Relaxed point defects in ThTeBr2 (Cmc21)

Each is one defect in a periodic cell, named by the atoms that it adds and removes. Nearby atoms may have rearranged, and its site needn't be the most stable one. Unless it was free, the lattice is the bulk crystal's, which may come from another functional.

One interstitial H atom (Br24HTe12Th12, charge +1), loosely relaxed in r2SCAN+rVV10:
49
Lattice="-12.6027 0 0 -6.3014 -6.6773 9.2728 -6.3014 6.6773 9.2728" pbc="T T T"
Br -10.546 1.135 2.181
Br -6.349 1.138 2.215
Br -2.132 1.13 2.154
Br -12.647 -2.018 4.03
Br -8.455 -1.996 4.037
Br -4.242 -1.988 4.028
Te -12.672 1.924 5.134
Te -8.486 1.827 5.226
Te -4.225 1.806 5.231
H -12.115 0.405 5.564
Br -14.715 -1.215 6.807
Br -10.558 -1.224 6.848
Br -6.348 -1.226 6.811
Th -16.833 -3.296 6.885
Th -12.65 -3.335 6.937
Th -8.441 -3.309 6.893
Th -6.345 3.369 6.922
Th -14.815 3.376 7.049
Th -10.483 3.472 6.987
Br -6.331 -4.788 8.619
Br -12.62 1.908 8.616
Br -14.752 -4.761 8.668
Br -10.54 -4.763 8.665
Br -16.875 1.898 8.695
Br -8.451 1.938 8.674
Te -16.811 -1.868 9.79
Te -12.631 -1.899 9.848
Te -8.467 -1.872 9.807
Te -18.938 4.778 9.84
Te -14.749 4.803 9.873
Te -10.546 4.817 9.861
Th -18.927 -3.451 11.366
Br -14.736 1.137 11.443
Br -10.55 1.14 11.446
Br -18.958 1.132 11.464
Th -10.538 -3.476 11.559
Th -14.737 -3.447 11.561
Th -16.852 3.204 11.572
Th -12.644 3.215 11.574
Th -8.445 3.218 11.565
Br -20.936 -2.118 13.302
Br -16.888 -2.014 13.268
Br -12.634 -2.016 13.31
Te -21.043 1.786 14.47
Te -16.849 1.79 14.477
Te -12.638 1.793 14.461
Br -18.983 -1.263 16.086
Br -23.133 -1.219 16.091
Br -14.722 -1.174 16.094

One interstitial H atom (Br24HTe12Th12, charge -1), loosely relaxed in r2SCAN+rVV10:
49
Lattice="-12.6027 0 0 -6.3014 -6.6773 9.2728 -6.3014 6.6773 9.2728" pbc="T T T"
Br -10.498 1.199 2.224
Br -6.308 1.198 2.223
Br -2.1 1.26 2.216
H -2.099 -1.379 2.509
Br -12.467 -1.986 4.101
Br -8.403 -1.968 4.071
Br -4.337 -1.979 4.102
Te -12.596 1.863 5.228
Te -8.398 1.876 5.24
Te -4.204 1.862 5.224
Br -14.701 -1.186 6.813
Th -16.812 -3.259 6.928
Th -12.589 -3.264 6.929
Br -10.481 -1.172 6.889
Br -6.324 -1.169 6.888
Th -8.399 -3.268 6.968
Th -14.703 3.412 6.954
Th -10.511 3.419 6.986
Th -6.29 3.418 6.984
Br -14.704 -4.698 8.703
Br -10.507 -4.705 8.715
Br -6.296 -4.702 8.715
Br -16.77 1.926 8.676
Br -12.637 1.926 8.677
Br -8.403 1.958 8.701
Te -18.835 4.819 9.85
Te -16.789 -1.86 9.856
Te -12.613 -1.86 9.855
Te -8.4 -1.823 9.875
Te -14.699 4.808 9.87
Te -10.566 4.821 9.852
Br -18.832 1.152 11.497
Br -14.703 1.152 11.503
Br -10.576 1.151 11.495
Th -18.905 -3.386 11.589
Th -14.704 -3.401 11.593
Th -10.502 -3.387 11.586
Th -16.807 3.243 11.589
Th -12.597 3.243 11.591
Th -8.402 3.293 11.613
Br -21.008 -1.937 13.331
Br -16.8 -1.944 13.33
Br -12.609 -1.945 13.33
Te -21 1.833 14.524
Te -16.779 1.82 14.538
Te -12.618 1.822 14.539
Br -23.095 -1.174 16.116
Br -18.918 -1.176 16.114
Br -14.704 -1.186 16.141

One interstitial H atom (Br24HTe12Th12, atomic moments summing to 0.6 μB), relaxed in r2SCAN+rVV10:
49
Lattice="-12.6027 0 0 -6.3014 -6.6773 9.2728 -6.3014 6.6773 9.2728" pbc="T T T"
Br -2.099 1.189 2.247
Br -10.504 1.191 2.253
Br -6.3 1.191 2.253
Br -8.404 -1.964 4.09
Br -12.611 -1.944 4.096
Br -4.195 -1.944 4.096
Te -12.604 1.856 5.266
Te -8.398 1.852 5.266
Te -4.193 1.856 5.267
Br -14.703 -1.166 6.9
Br -10.505 -1.164 6.891
Br -6.299 -1.165 6.891
Th -16.799 -3.247 6.989
Th -12.603 -3.247 6.989
Th -8.4 -3.243 6.982
Th -14.702 3.419 6.996
Th -10.509 3.424 6.964
Th -6.293 3.424 6.964
Br -14.703 -4.702 8.742
Br -10.5 -4.692 8.733
Br -6.302 -4.691 8.733
Br -16.817 1.962 8.726
Br -12.591 1.962 8.726
Br -8.404 2.011 8.732
Te -16.798 -1.839 9.908
Te -12.601 -1.841 9.908
Te -8.4 -1.838 9.906
Te -14.7 4.816 9.91
Te -18.836 4.862 9.878
Te -10.568 4.859 9.879
H -8.399 4.97 10.28
Br -18.886 1.147 11.535
Br -10.521 1.148 11.533
Br -14.704 1.181 11.531
Th -18.904 -3.401 11.621
Th -14.703 -3.407 11.621
Th -10.501 -3.403 11.622
Th -12.586 3.25 11.627
Th -8.402 3.218 11.637
Th -16.822 3.25 11.626
Br -21.007 -1.952 13.369
Br -16.801 -1.943 13.369
Br -12.608 -1.944 13.369
Te -21 1.845 14.571
Te -16.807 1.856 14.552
Te -12.592 1.856 14.554
Br -23.101 -1.173 16.167
Br -18.911 -1.173 16.166
Br -14.704 -1.175 16.186
